Relaxed structures: In(101) on CeO2(111) (fluorite structure)

The metal film is strained to fit the substrate, and the learned potential PET-MAD placed it. DFT then relaxed the substrate's upper half and the film's two nearest planes, with the rest of the film rigid.

The strained film alone (36 In atoms), relaxed in r2SCAN+rVV10:
36
Lattice="-1.9166 9.959 0 -7.6665 -6.6394 0 0 0 29.694" pbc="T T F"
In -5.711 -1.16 16.343
In -8.284 -3.323 16.404
In -8.928 -0.007 16.375
In -3.114 1.05 16.36
In -6.297 2.144 16.401
In -9.549 3.276 16.353
In -3.8 4.378 16.411
In -7.007 5.452 16.399
In -4.464 7.688 16.379
In -6.377 -2.97 18.986
In -3.813 -0.748 18.98
In -7.01 0.344 18.988
In -1.246 1.47 18.992
In -4.447 2.564 19
In -7.665 3.649 19
In -1.918 4.792 18.983
In -5.135 5.871 19.016
In -2.554 8.086 18.986
In -7.019 -4.811 21.515
In -4.463 -2.598 21.515
In -7.658 -1.492 21.515
In -1.908 -0.385 21.515
In -5.102 0.722 21.515
In -8.297 1.828 21.515
In -2.547 2.935 21.515
In -5.741 4.041 21.515
In -3.186 6.254 21.515
In -8.173 -3.479 24.214
In -5.617 -1.266 24.214
In -8.811 -0.16 24.214
In -3.062 0.947 24.214
In -6.256 2.054 24.214
In -9.45 3.16 24.214
In -3.7 4.267 24.214
In -6.895 5.373 24.214
In -4.339 7.586 24.214

The substrate's slab alone (21 Ce and 42 O atoms), relaxed in r2SCAN+rVV10:
63
Lattice="-1.9166 9.959 0 -7.6665 -6.6394 0 0 0 29.694" pbc="T T F"
O -7.668 -4.427 5.5
O -5.751 -1.107 5.5
O -1.918 -1.107 5.5
O -7.668 2.213 5.5
O -3.835 2.213 5.5
O -5.751 5.533 5.5
O -1.918 5.532 5.5
Ce -7.668 -2.213 6.263
Ce -3.835 -2.213 6.263
Ce -5.751 1.107 6.263
Ce -1.918 1.107 6.263
Ce -7.668 4.426 6.263
Ce -3.835 4.426 6.263
Ce -1.918 7.746 6.263
O -5.751 -3.32 7.05
O -7.668 0 7.05
O -3.834 0 7.05
O -0.001 0 7.05
O -5.751 3.319 7.05
O -1.918 3.319 7.05
O -3.834 6.639 7.05
O -7.668 -2.214 8.576
O -3.834 -2.214 8.576
O -5.751 1.106 8.576
O -1.918 1.106 8.576
O -7.668 4.426 8.576
O -3.834 4.426 8.576
O -1.918 7.745 8.576
Ce -5.75 -3.32 9.373
Ce -7.667 0 9.373
Ce -3.833 0 9.373
Ce 0 0 9.373
Ce -5.75 3.32 9.373
Ce -1.917 3.32 9.373
Ce -3.833 6.639 9.373
O -7.668 -4.427 10.169
O -5.751 -1.107 10.169
O -1.918 -1.107 10.169
O -7.668 2.212 10.169
O -3.834 2.212 10.169
O -5.751 5.532 10.169
O -1.918 5.532 10.169
O -5.751 -3.32 11.693
O -7.668 -0.001 11.693
O -3.835 -0.001 11.693
O -0.001 -0.001 11.693
O -5.751 3.319 11.693
O -1.918 3.319 11.693
O -3.835 6.639 11.693
Ce -7.668 -4.427 12.481
Ce -5.752 -1.107 12.481
Ce -1.918 -1.107 12.481
Ce -7.668 2.213 12.481
Ce -3.835 2.213 12.481
Ce -5.752 5.532 12.481
Ce -1.918 5.532 12.481
O -7.668 -2.214 13.244
O -3.835 -2.214 13.244
O -5.751 1.106 13.244
O -1.918 1.106 13.244
O -7.668 4.426 13.244
O -3.835 4.426 13.244
O -1.918 7.745 13.244

The strained film alone (36 In atoms), relaxed in r2SCAN+rVV10:
36
Lattice="-1.9166 9.959 0 -7.6665 -6.6394 0 0 0 29.694" pbc="T T F"
In -5.202 -4.408 15.727
In -2.647 -2.194 15.727
In -5.841 -1.088 15.727
In -0.091 0.019 15.727
In -3.286 1.125 15.727
In -6.48 2.232 15.727
In -0.73 3.338 15.727
In -3.925 4.445 15.727
In -1.369 6.658 15.727
In -6.4 -3.035 18.381
In -3.844 -0.822 18.381
In -7.039 0.284 18.381
In -1.289 1.391 18.381
In -4.483 2.497 18.381
In -7.678 3.604 18.381
In -1.928 4.711 18.381
In -5.122 5.817 18.381
In -2.567 8.03 18.381
In -6.906 -5.03 20.938
In -4.351 -2.817 20.938
In -7.545 -1.71 20.938
In -1.795 -0.604 20.938
In -4.989 0.503 20.938
In -8.184 1.609 20.938
In -2.434 2.716 20.938
In -5.628 3.822 20.938
In -3.073 6.035 20.938
In -8.06 -3.698 23.637
In -5.504 -1.485 23.637
In -8.699 -0.378 23.637
In -2.949 0.728 23.637
In -6.143 1.835 23.637
In -9.338 2.941 23.637
In -3.588 4.048 23.637
In -6.782 5.154 23.637
In -4.227 7.368 23.637
